Relaxed surfaces of MoMg3N4 (C2)

Miller indices refer to the conventional cell with roughly a = 9.6 Å, b = 4.5 Å, c = 8.6 Å, beta = 117.4°. A slab's termination, or an adsorbate's site, needn't be the most stable one. Unless it was free, the lattice is the bulk crystal's, which may come from another functional.

A (100) slab (18 Mg, 6 Mo and 24 N atoms), relaxed in r2SCAN:
48
Lattice="4.4965 0 0 0 8.5901 0 0 0 25.5055" pbc="T T F"
N 4.421 3.565 7.248
N 4.422 7.355 7.214
Mg 0.025 1.185 7.295
Mg 2.273 3.337 7.405
Mg 2.272 7.591 7.365
N 2.185 1.194 7.51
N 2.071 5.464 7.455
Mo 0.263 5.468 7.588
Mo 2.521 1.088 9.419
N 4.351 1.144 9.471
Mg 0.061 3.3 9.503
N 0.013 5.467 9.473
N 2.213 3.161 9.646
Mg 2.3 5.439 9.59
Mg 0.044 7.59 9.571
N 2.231 7.765 9.569
N 2.211 1.251 11.56
N 2.255 5.252 11.649
Mg 0.066 1.112 11.725
Mo 2.538 3.331 11.75
N 4.363 3.27 11.69
Mg 0.066 5.443 11.67
Mg 2.3 7.602 11.653
N 4.486 7.587 11.837
N 2.238 3.216 13.668
Mg 2.314 1.101 13.781
Mg 2.314 5.36 13.835
Mo 0.289 7.472 13.756
N 2.114 7.533 13.816
N 4.459 0.961 13.946
Mg 0.052 3.201 13.852
N 0.006 5.551 13.857
N 4.48 3.038 15.937
Mg 2.292 3.213 15.934
Mg 0.052 5.364 15.916
N 4.461 7.642 15.86
N 2.103 1.069 16.034
N 2.261 5.336 16.032
Mg 2.31 7.503 16.003
Mo 0.272 1.125 16.086
Mo 2.511 5.335 17.918
N 4.434 1.018 17.995
Mg 0.023 3.212 18.141
N 4.319 5.339 18.051
Mg 0.025 7.466 18.1
Mg 2.273 1.028 18.211
N 2.174 3.448 18.291
N 2.173 7.238 18.258
